Relaxed structures: Fm-3m KCl(100) on Fm-3m MgO(100)

4 cells of KCl(100) on 9 of MgO(100), with [01-1] along [011]; the film is strained by +0.6% and +0.6% in the plane and +0.1% along its normal. The learned potential PET-MAD placed the film on the substrate, for up to three pairs of terminations. DFT then relaxed up to 6 Å on each side of the interface, with the rest of the substrate held and the rest of the film rigid, and the same atoms of each slab alone.

The interface (24 Cl, 24 K, 81 Mg and 81 O atoms), relaxed in r2SCAN+rVV10:
210
Lattice="8.8772 0 0 0 8.8772 0 0 0 50.4" pbc="T T F"
Mg 2.956 0 7.527
Mg 5.915 0 7.527
Mg 8.875 0 7.527
O 1.477 1.479 7.511
O 4.436 1.479 7.511
O 7.396 1.479 7.511
Mg 2.956 2.959 7.527
Mg 5.915 2.959 7.527
Mg 8.875 2.959 7.527
O 1.477 4.438 7.511
O 4.436 4.438 7.511
O 7.396 4.438 7.511
Mg 2.956 5.918 7.527
Mg 5.915 5.918 7.527
Mg 8.875 5.918 7.527
O 1.477 7.397 7.511
O 4.436 7.397 7.511
O 7.396 7.397 7.511
O 2.956 -0.001 9.634
O 5.915 -0.001 9.634
O 8.874 -0.001 9.634
Mg 1.477 1.479 9.615
Mg 4.436 1.479 9.615
Mg 7.395 1.479 9.615
O 2.956 2.958 9.634
O 5.915 2.958 9.634
O 8.874 2.958 9.634
Mg 1.477 4.439 9.615
Mg 4.436 4.439 9.615
Mg 7.395 4.439 9.615
O 2.956 5.918 9.634
O 5.915 5.918 9.634
O 8.874 5.918 9.634
Mg 1.477 7.397 9.615
Mg 4.436 7.397 9.615
Mg 7.395 7.397 9.615
Mg 2.957 0 11.709
Mg 5.916 0 11.709
Mg 8.875 0 11.709
O 1.478 1.479 11.727
O 4.437 1.479 11.727
O 7.396 1.479 11.727
Mg 2.957 2.959 11.709
Mg 5.916 2.959 11.709
Mg 8.875 2.959 11.709
O 1.478 4.438 11.727
O 4.437 4.438 11.727
O 7.396 4.438 11.727
Mg 2.957 5.918 11.709
Mg 5.916 5.918 11.709
Mg 8.875 5.918 11.709
O 1.478 7.397 11.727
O 4.437 7.397 11.727
O 7.396 7.397 11.727
O 0 0 13.809
O 2.959 0 13.809
O 5.918 0 13.809
Mg 1.48 1.48 13.809
Mg 4.439 1.48 13.809
Mg 7.398 1.48 13.809
O 0 2.959 13.809
O 2.959 2.959 13.809
O 5.918 2.959 13.809
Mg 1.48 4.439 13.809
Mg 4.439 4.439 13.809
Mg 7.398 4.439 13.809
O 0 5.918 13.809
O 2.959 5.918 13.809
O 5.918 5.918 13.809
Mg 1.48 7.398 13.809
Mg 4.439 7.398 13.809
Mg 7.398 7.398 13.809
Mg 0 0 15.902
Mg 2.959 0 15.902
Mg 5.918 0 15.902
O 1.48 1.48 15.902
O 4.439 1.48 15.902
O 7.398 1.48 15.902
Mg 0 2.959 15.902
Mg 2.959 2.959 15.902
Mg 5.918 2.959 15.902
O 1.48 4.439 15.902
O 4.439 4.439 15.902
O 7.398 4.439 15.902
Mg 0 5.918 15.902
Mg 2.959 5.918 15.902
Mg 5.918 5.918 15.902
O 1.48 7.398 15.902
O 4.439 7.398 15.902
O 7.398 7.398 15.902
O 0 0 17.994
O 2.959 0 17.994
O 5.918 0 17.994
Mg 1.48 1.48 17.994
Mg 4.439 1.48 17.994
Mg 7.398 1.48 17.994
O 0 2.959 17.994
O 2.959 2.959 17.994
O 5.918 2.959 17.994
Mg 1.48 4.439 17.994
Mg 4.439 4.439 17.994
Mg 7.398 4.439 17.994
O 0 5.918 17.994
O 2.959 5.918 17.994
O 5.918 5.918 17.994
Mg 1.48 7.398 17.994
Mg 4.439 7.398 17.994
Mg 7.398 7.398 17.994
Mg 0.007 0.007 20.101
Mg 2.953 0.007 20.101
Mg 5.918 0.008 20.092
O 1.48 1.481 20.105
O 4.433 1.481 20.097
O 7.404 1.481 20.097
Mg 0.007 2.954 20.102
Mg 2.953 2.954 20.103
Mg 5.918 2.953 20.094
O 1.48 4.432 20.098
O 4.433 4.432 20.088
O 7.404 4.432 20.088
Mg 0.007 5.917 20.093
Mg 2.953 5.917 20.093
Mg 5.918 5.917 20.082
O 1.48 7.403 20.096
O 4.433 7.403 20.086
O 7.404 7.403 20.085
O 5.918 5.916 22.128
O 0.008 0.008 22.219
O 2.953 0.008 22.221
O 5.918 0.01 22.17
Mg 4.426 1.482 22.217
Mg 7.41 1.482 22.216
O 0.007 2.954 22.23
O 2.953 2.954 22.231
O 5.918 2.952 22.181
Mg 1.48 4.425 22.223
Mg 4.43 4.429 22.179
Mg 7.407 4.429 22.177
O 0.009 5.916 22.176
O 2.951 5.916 22.178
Mg 1.48 7.408 22.212
Mg 4.431 7.405 22.168
Mg 7.406 7.405 22.167
Mg 1.48 1.483 22.262
Mg 5.919 5.924 24.143
Mg 5.919 2.98 24.245
Mg 2.984 5.924 24.238
Mg 8.853 5.924 24.235
O 4.463 7.378 24.243
O 7.375 7.378 24.24
Mg 5.919 8.851 24.223
O 4.464 4.465 24.267
O 7.374 4.465 24.264
O 1.479 7.376 24.344
O 4.465 1.473 24.357
O 7.373 1.473 24.353
Mg 2.988 2.984 24.403
Mg 8.849 2.984 24.397
O 1.479 4.467 24.37
Mg 2.987 8.847 24.364
Mg 8.85 8.847 24.359
O 1.479 1.474 24.457
K 5.897 1.341 27.328
Cl 3.626 3.507 27.311
Cl 8.17 3.508 27.316
K 1.46 5.772 27.327
Cl 3.64 8.034 27.348
K 1.459 1.329 27.386
K 5.899 5.763 27.363
Cl 8.156 8.033 27.353
Cl 5.902 1.337 30.421
K 3.673 3.543 30.442
K 8.132 3.543 30.443
Cl 1.464 5.768 30.422
Cl 5.902 5.763 30.414
Cl 1.464 1.333 30.467
K 3.678 7.996 30.45
K 8.127 7.996 30.452
K 1.464 1.33 33.554
K 5.903 1.33 33.554
Cl 3.684 3.55 33.554
Cl 8.122 3.55 33.554
K 1.464 5.769 33.554
K 5.903 5.769 33.554
Cl 3.684 7.988 33.554
Cl 8.122 7.988 33.554
Cl 1.464 1.33 36.678
Cl 5.903 1.33 36.678
K 3.684 3.55 36.678
K 8.122 3.55 36.678
Cl 1.464 5.769 36.678
Cl 5.903 5.769 36.678
K 3.684 7.988 36.678
K 8.122 7.988 36.678
K 1.475 1.338 39.804
K 5.914 1.338 39.804
Cl 3.679 3.548 39.802
Cl 8.117 3.548 39.802
K 1.475 5.777 39.804
K 5.914 5.777 39.804
Cl 3.679 7.987 39.802
Cl 8.117 7.987 39.802
Cl 1.464 1.328 42.921
Cl 5.902 1.328 42.921
K 3.684 3.55 42.905
K 8.123 3.55 42.905
Cl 1.464 5.767 42.921
Cl 5.902 5.767 42.921
K 3.684 7.988 42.905
K 8.123 7.988 42.905

The strained slab of Fm-3m KCl(100) alone (24 Cl and 24 K atoms), relaxed in r2SCAN+rVV10:
48
Lattice="8.8772 0 0 0 8.8772 0 0 0 28.8" pbc="T T F"
K 1.458 1.344 6.626
K 5.903 1.342 6.625
Cl 3.682 3.564 6.599
Cl 8.124 3.557 6.599
K 1.465 5.782 6.624
K 5.902 5.784 6.626
Cl 3.685 8.006 6.601
Cl 8.123 8.001 6.603
Cl 1.47 1.329 9.712
Cl 5.909 1.325 9.716
K 3.694 3.547 9.709
K 8.127 3.54 9.71
Cl 1.468 5.766 9.712
Cl 5.911 5.765 9.711
K 3.696 7.981 9.711
K 8.129 7.984 9.713
K 1.468 1.327 12.834
K 5.907 1.327 12.834
Cl 3.688 3.546 12.834
Cl 8.126 3.546 12.834
K 1.468 5.765 12.834
K 5.907 5.765 12.834
Cl 3.688 7.984 12.834
Cl 8.126 7.984 12.834
Cl 1.468 1.327 15.958
Cl 5.907 1.327 15.958
K 3.688 3.546 15.958
K 8.126 3.546 15.958
Cl 1.468 5.765 15.958
Cl 5.907 5.765 15.958
K 3.688 7.984 15.958
K 8.126 7.984 15.958
K 1.479 1.334 19.084
K 5.918 1.334 19.084
Cl 3.683 3.544 19.082
Cl 8.121 3.544 19.082
K 1.479 5.773 19.084
K 5.918 5.773 19.084
Cl 3.683 7.983 19.082
Cl 8.121 7.983 19.082
Cl 1.468 1.324 22.201
Cl 5.906 1.324 22.201
K 3.688 3.546 22.184
K 8.127 3.546 22.184
Cl 1.468 5.763 22.201
Cl 5.906 5.763 22.201
K 3.688 7.984 22.184
K 8.127 7.984 22.184
